Relaxed point defects in MgSe (F-43m)

Each is one defect in a periodic cell, named by the atoms that it adds and removes. Nearby atoms may have rearranged, and its site needn't be the most stable one. Unless it was free, the lattice is the bulk crystal's, which may come from another functional.

Os in place of one Mg atom (Mg26OsSe27, atomic moments summing to 3.3 μB), loosely relaxed in r2SCAN+rVV10:
54
Lattice="-8.8924 0 8.8924 0 8.8924 8.8924 -8.8924 8.8924 0" pbc="T T T"
Mg -5.933 5.911 0.023
Mg -0.012 2.972 2.965
Mg -8.872 5.923 2.962
Mg -2.974 5.926 2.968
Mg -11.843 8.9 2.966
Mg -5.926 8.887 2.978
Se -4.445 4.435 4.447
Se -10.365 10.375 4.45
Se -7.406 7.406 4.452
Mg -8.88 2.972 5.928
Mg -11.855 5.939 5.928
Mg -5.917 5.926 5.926
Mg -0.019 5.924 5.932
Mg -8.885 8.89 5.929
Mg -11.862 11.837 5.927
Se -7.413 4.463 7.408
Se -10.375 7.422 7.412
Se -4.438 7.411 7.407
Se -13.348 10.37 7.416
Se -7.402 10.374 7.407
Se -10.372 13.315 7.403
Os -8.892 0.018 8.892
Mg -11.854 2.98 8.905
Mg -5.93 2.979 8.88
Mg -8.892 5.942 8.893
Mg -11.863 8.89 8.898
Mg -5.92 8.89 8.888
Mg -8.892 11.838 8.893
Mg -11.849 14.804 8.871
Se -10.371 4.464 10.377
Se -13.345 7.411 10.378
Se -7.409 7.422 10.373
Se -16.291 10.377 10.376
Se -10.382 10.374 10.378
Se -4.436 10.37 10.37
Se -7.411 13.314 10.382
Se -13.34 13.35 10.377
Se -10.375 16.298 10.361
Mg -5.929 5.94 11.857
Mg -8.898 8.89 11.857
Mg -5.92 11.837 11.859
Mg -11.856 11.867 11.856
Se -10.378 7.407 13.334
Se -13.338 10.391 13.339
Se -7.419 10.375 13.336
Se -16.303 13.349 13.337
Se -10.374 13.349 13.34
Se -13.338 16.311 13.339
Mg -11.857 8.888 14.809
Mg -5.94 8.899 14.82
Mg -14.821 11.867 14.822
Se -10.384 10.378 16.304
Se -13.336 13.35 16.3
Se -16.3 16.297 16.318

Os in place of one Mg atom (Mg26OsSe27, charge +2), loosely relaxed in r2SCAN+rVV10:
54
Lattice="-8.8924 0 8.8924 0 8.8924 8.8924 -8.8924 8.8924 0" pbc="T T T"
Mg -3.012 2.999 0.074
Mg -5.884 5.872 0.072
Mg -3.019 0.077 3.003
Mg -0.092 2.997 2.992
Mg -8.825 5.872 3.01
Mg -2.981 5.92 2.962
Mg -5.895 8.812 2.998
Se -4.454 4.44 4.44
Se -7.427 7.416 4.452
Se -10.373 10.361 4.456
Mg -5.891 0.076 5.876
Mg -8.822 2.999 5.883
Mg -2.975 2.96 5.918
Mg -11.849 5.932 5.938
Mg -5.934 5.92 5.912
Mg -0.089 5.87 5.865
Mg -3.019 8.812 5.874
Mg -5.95 11.831 5.932
Mg -8.899 8.885 5.955
Se -7.428 4.463 7.408
Se -10.383 7.406 7.403
Se -4.473 7.415 7.406
Se -13.329 10.361 7.412
Se -7.418 10.37 7.405
Se -10.373 13.317 7.41
Mg -5.9 2.998 8.799
Mg -3.027 5.87 8.8
Mg -8.9 5.956 8.886
Mg -11.831 8.885 8.887
Mg -5.966 8.886 8.886
Mg -8.898 11.82 8.887
Os -8.904 17.755 8.882
Se -16.417 10.263 10.259
Se -10.296 16.38 10.275
Se -10.377 4.463 10.359
Se -13.332 7.416 10.36
Se -7.417 7.407 10.368
Se -10.38 10.37 10.367
Se -4.473 10.365 10.361
Se -13.352 13.325 10.374
Se -7.426 13.322 10.361
Mg -5.952 5.93 11.833
Mg -8.899 8.886 11.819
Mg -11.853 11.832 11.835
Mg -5.935 11.857 11.854
Se -10.378 7.415 13.314
Se -13.349 10.379 13.328
Se -7.427 10.364 13.316
Se -16.303 13.324 13.324
Se -10.395 13.326 13.335
Se -13.348 16.285 13.331
Se -13.344 13.326 16.285
Se -10.282 10.263 16.399
Se -16.402 16.381 16.385

Os in place of one Mg atom (Mg26OsSe27, charge -2, atomic moments summing to 1.6 μB), loosely relaxed in r2SCAN+rVV10:
54
Lattice="-8.8924 0 8.8924 0 8.8924 8.8924 -8.8924 8.8924 0" pbc="T T T"
Mg -2.959 2.956 0.013
Mg -5.937 5.937 0.015
Mg -5.887 3.007 2.911
Mg -0.015 2.963 2.956
Mg -5.941 8.877 2.963
Se -4.406 4.498 4.403
Se -7.423 7.396 4.427
Se -10.383 10.371 4.423
Mg -2.907 3.012 5.881
Mg -0.018 5.937 5.931
Mg -5.896 5.979 5.894
Mg -8.897 8.889 5.899
Mg -2.965 8.876 5.942
Mg -5.94 11.848 5.938
Mg -6.205 0.269 6.209
Mg -8.627 2.679 6.213
Se -7.375 4.595 7.375
Se -10.378 7.412 7.394
Se -4.429 7.395 7.423
Se -13.183 10.425 7.36
Se -7.423 10.36 7.422
Se -10.381 13.36 7.416
Os -8.198 0.689 8.209
Mg -6.207 2.68 8.622
Mg -8.871 5.959 8.872
Mg -11.83 8.922 8.865
Mg -5.9 8.887 8.898
Mg -8.894 11.879 8.894
Mg -11.873 14.795 9.01
Se -13.441 13.237 10.325
Se -10.36 4.475 10.354
Se -13.32 7.441 10.35
Se -7.395 7.412 10.38
Se -10.377 10.394 10.377
Se -4.427 10.369 10.386
Se -7.418 13.359 10.382
Se -10.391 16.284 10.393
Se -16.317 10.364 10.479
Mg -11.825 5.972 11.819
Mg -8.867 8.92 11.832
Mg -11.879 11.906 11.88
Mg -14.768 14.802 11.874
Mg -9.012 14.793 11.877
Mg -11.873 17.67 11.875
Se -7.365 10.42 13.189
Se -10.358 7.438 13.316
Se -13.359 10.353 13.358
Se -10.325 13.233 13.447
Se -16.323 13.332 13.351
Se -13.434 16.351 13.435
Mg -11.874 14.801 14.771
Se -10.476 10.352 16.324
Se -13.354 13.33 16.323
Se -16.321 16.204 16.315

Os in place of one Mg atom (Mg26OsSe27, charge -4), relaxed in r2SCAN+rVV10:
54
Lattice="-8.8924 0 8.8924 0 8.8924 8.8924 -8.8924 8.8924 0" pbc="T T T"
Mg -11.793 8.881 2.926
Mg -5.948 2.997 2.958
Mg -5.778 8.649 3.112
Se -10.386 10.454 4.423
Se -4.443 4.48 4.456
Se -7.447 7.344 4.507
Mg -3.109 8.643 5.781
Mg -8.889 8.979 5.874
Mg -5.945 5.915 5.964
Mg -11.835 11.889 5.96
Mg -8.705 2.567 6.61
Se -10.408 7.529 7.376
Se -13.375 10.44 7.396
Se -7.381 10.423 7.404
Se -10.352 13.407 7.426
Se -7.425 4.661 7.463
Se -4.483 7.338 7.467
Mg -6.65 2.502 8.646
Os -8.916 1.03 8.903
Mg -8.875 6.124 8.908
Mg -11.915 8.974 8.896
Mg -5.849 8.972 8.908
Mg -8.882 11.903 8.901
Mg -11.171 2.551 9.122
Mg -11.784 14.893 9.059
Se -10.338 4.672 10.35
Se -13.29 7.338 10.329
Se -13.345 13.323 10.336
Se -10.238 16.521 10.272
Se -7.344 7.526 10.436
Se -10.375 10.417 10.399
Se -4.406 10.449 10.411
Se -7.417 13.413 10.374
Se -15.988 10.145 10.694
Mg -9.111 2.55 11.17
Mg -11.834 5.917 11.841
Mg -9.039 14.888 11.825
Mg -8.874 8.967 11.932
Mg -11.864 11.966 11.909
Mg -14.786 14.749 11.874
Se -10.32 7.335 13.297
Se -13.328 10.349 13.334
Se -16.347 13.3 13.28
Se -7.388 10.445 13.389
Se -10.287 13.305 13.42
Se -13.32 16.316 13.351
Mg -14.771 11.957 14.786
Mg -11.851 14.752 14.828
Mg -17.618 14.864 14.859
Mg -14.863 17.756 14.871
Se -10.705 10.144 15.995
Se -13.274 13.301 16.37
Se -16.408 16.481 16.407
Mg -14.86 14.872 17.63

Os in place of one Mg atom (Mg26OsSe27, charge -3, atomic moments summing to 0.8 μB), relaxed in r2SCAN+rVV10:
54
Lattice="-8.8924 0 8.8924 0 8.8924 8.8924 -8.8924 8.8924 0" pbc="T T T"
Mg -5.829 8.775 2.969
Se -4.378 4.47 4.377
Se -7.413 7.378 4.398
Se -10.376 10.349 4.397
Mg -5.846 5.999 5.846
Mg -2.97 8.777 5.833
Mg -8.888 8.873 5.879
Mg -11.79 11.87 5.885
Mg -8.622 2.751 6.299
Mg -6.531 0.464 6.532
Se -7.348 4.737 7.349
Se -10.402 7.425 7.376
Se -4.4 7.378 7.414
Se -13.227 10.449 7.364
Se -7.409 10.35 7.408
Se -10.379 13.353 7.414
Os -8.388 1.008 8.387
Mg -6.3 2.749 8.619
Mg -8.87 6.007 8.87
Mg -11.86 8.944 8.851
Mg -5.88 8.873 8.889
Mg -8.892 11.875 8.892
Mg -11.85 14.801 9.025
Se -10.293 4.395 10.293
Se -13.263 7.351 10.312
Se -13.446 13.249 10.308
Se -7.378 7.425 10.403
Se -4.4 10.35 10.379
Se -10.384 10.398 10.384
Se -7.417 13.354 10.38
Se -10.404 16.324 10.404
Se -16.116 10.297 10.54
Mg -11.757 5.875 11.757
Mg -17.721 11.752 11.777
Mg -5.889 11.87 11.792
Mg -8.854 8.943 11.861
Mg -11.875 11.939 11.875
Mg -14.738 14.797 11.896
Mg -9.027 14.801 11.851
Mg -11.924 17.618 11.924
Se -7.366 10.446 13.227
Se -10.316 7.352 13.265
Se -13.326 10.34 13.325
Se -16.32 13.31 13.335
Se -10.307 13.246 13.448
Se -13.49 16.347 13.491
Mg -11.896 14.796 14.739
Mg -14.803 11.839 14.802
Mg -17.721 14.85 14.877
Se -10.541 10.3 16.119
Se -13.338 13.309 16.32
Se -16.533 16.291 16.531
Mg -11.78 11.753 17.724
Mg -14.879 14.85 17.72

Os in place of one Mg atom (Mg26OsSe27, charge -1, atomic moments summing to 2.3 μB), loosely relaxed in r2SCAN+rVV10:
54
Lattice="-8.8924 0 8.8924 0 8.8924 8.8924 -8.8924 8.8924 0" pbc="T T T"
Mg -2.963 5.921 2.959
Se -4.45 4.446 4.445
Se -7.403 7.406 4.458
Se -10.376 10.378 4.454
Mg -2.965 2.963 5.93
Mg -5.928 5.923 5.939
Mg -8.892 8.889 5.924
Se -7.409 4.442 7.411
Se -10.377 7.41 7.414
Se -4.446 7.407 7.41
Se -13.339 10.379 7.405
Se -7.41 10.376 7.413
Se -10.379 13.338 7.405
Os -8.887 0.041 8.885
Mg -8.896 5.911 8.893
Mg -11.873 8.891 8.893
Mg -5.918 8.89 8.893
Mg -14.839 11.832 8.911
Mg -8.895 11.868 8.892
Mg -11.824 14.847 8.911
Se -10.376 4.44 10.378
Se -13.337 7.405 10.379
Se -7.415 7.411 10.372
Se -16.292 10.37 10.387
Se -10.381 10.378 10.373
Se -4.445 10.375 10.377
Se -13.336 13.349 10.37
Se -7.406 13.335 10.378
Se -10.347 16.316 10.363
Mg -14.833 8.901 11.848
Mg -17.768 11.831 11.841
Mg -8.899 14.842 11.837
Mg -11.823 17.77 11.83
Mg -8.899 8.891 11.863
Mg -11.862 11.868 11.863
Mg -5.927 11.85 11.852
Mg -14.814 14.821 11.862
Se -10.381 7.405 13.332
Se -13.337 10.38 13.341
Se -7.409 10.377 13.33
Se -16.305 13.346 13.339
Se -10.37 13.348 13.338
Se -13.337 16.316 13.336
Mg -11.839 8.902 14.836
Mg -8.905 11.834 14.836
Mg -14.817 11.865 14.818
Mg -17.771 14.843 14.843
Mg -11.865 14.818 14.813
Mg -14.848 17.772 14.843
Se -10.38 10.376 16.291
Se -13.339 13.344 16.306
Se -16.313 16.311 16.314
Mg -11.837 11.831 17.768
Mg -14.844 14.84 17.771

Os in place of one Mg atom (Mg26OsSe27, charge +1, atomic moments summing to 0.8 μB), loosely relaxed in r2SCAN+rVV10:
54
Lattice="-8.8924 0 8.8924 0 8.8924 8.8924 -8.8924 8.8924 0" pbc="T T T"
Mg -5.928 5.951 0.048
Mg -2.946 5.863 2.942
Mg -2.973 0.072 2.982
Mg -8.833 5.946 2.979
Mg -5.853 8.802 3.048
Mg -8.899 11.845 3.001
Se -4.441 4.427 4.45
Se -7.394 7.392 4.5
Se -10.359 10.373 4.479
Mg -3.041 8.812 5.844
Mg -5.919 0.073 5.911
Mg -0.055 5.949 5.919
Mg -11.853 5.951 5.934
Mg -11.848 11.862 5.945
Mg -5.944 11.872 5.94
Mg -5.937 5.861 5.957
Mg -8.882 8.885 5.962
Se -7.434 4.385 7.434
Se -10.367 7.403 7.423
Se -4.476 7.399 7.402
Se -13.32 10.371 7.427
Se -7.407 10.387 7.416
Se -10.363 13.35 7.422
Mg -2.961 5.952 8.848
Os -8.897 0.108 8.89
Mg -8.892 5.915 8.893
Mg -11.834 8.885 8.902
Mg -5.947 8.887 8.886
Mg -14.792 11.843 8.893
Mg -8.889 11.852 8.896
Mg -2.997 11.851 8.888
Se -10.351 4.385 10.35
Se -10.265 16.428 10.289
Se -13.302 7.395 10.386
Se -7.418 7.405 10.362
Se -16.286 10.23 10.403
Se -10.376 10.388 10.371
Se -4.46 10.374 10.359
Se -7.415 13.349 10.369
Se -13.328 13.37 10.373
Mg -5.934 5.949 11.849
Mg -8.899 8.888 11.825
Mg -11.845 11.871 11.841
Mg -5.928 11.864 11.846
Se -10.387 7.399 13.291
Se -13.342 10.417 13.335
Se -7.424 10.377 13.308
Se -16.304 13.37 13.349
Se -10.379 13.372 13.323
Se -13.34 16.326 13.337
Mg -8.889 11.853 14.778
Se -10.396 10.248 16.268
Se -13.355 13.372 16.299
Se -16.405 16.431 16.396

Os in place of one Mg atom (Mg26OsSe27, charge +3, atomic moments summing to 0.8 μB), loosely relaxed in r2SCAN+rVV10:
54
Lattice="-8.8924 0 8.8924 0 8.8924 8.8924 -8.8924 8.8924 0" pbc="T T T"
Mg -3.047 3.043 0.109
Mg -5.854 5.831 0.109
Mg -3.045 0.104 3.048
Mg -0.119 3.035 3.04
Mg -8.8 5.846 3.043
Mg -2.984 5.919 2.961
Mg -5.865 8.783 3.047
Se -4.455 4.437 4.439
Se -7.433 7.415 4.462
Se -10.365 10.358 4.468
Mg -5.866 0.104 5.829
Mg -8.795 3.037 5.834
Mg -0.114 5.845 5.831
Mg -3.047 8.781 5.827
Mg -2.976 2.96 5.917
Mg -11.844 5.938 5.947
Mg -5.929 5.919 5.912
Mg -5.955 11.825 5.943
Mg -8.897 8.882 5.971
Se -7.44 4.466 7.406
Se -10.384 7.405 7.404
Se -4.468 7.423 7.409
Se -13.335 10.348 7.415
Se -7.418 10.368 7.406
Se -10.362 13.312 7.409
Mg -5.866 3.043 8.764
Mg -3.056 5.832 8.765
Mg -8.901 5.97 8.886
Mg -11.82 8.882 8.888
Mg -5.98 8.884 8.884
Mg -8.898 11.803 8.887
Os -8.9 17.753 8.886
Se -16.415 10.245 10.212
Se -10.309 16.405 10.224
Se -10.366 4.465 10.36
Se -13.337 7.424 10.358
Se -7.417 7.405 10.366
Se -10.383 10.368 10.365
Se -4.468 10.351 10.356
Se -13.35 13.328 10.381
Se -7.439 13.315 10.362
Mg -5.957 5.937 11.824
Mg -8.902 8.883 11.8
Mg -11.847 11.826 11.825
Mg -5.934 11.856 11.852
Se -10.372 7.415 13.303
Se -13.348 10.393 13.33
Se -7.437 10.361 13.302
Se -16.287 13.328 13.329
Se -10.41 13.33 13.33
Se -13.347 16.273 13.331
Se -13.346 13.328 16.278
Se -16.389 16.403 16.436
Se -10.28 10.24 16.451
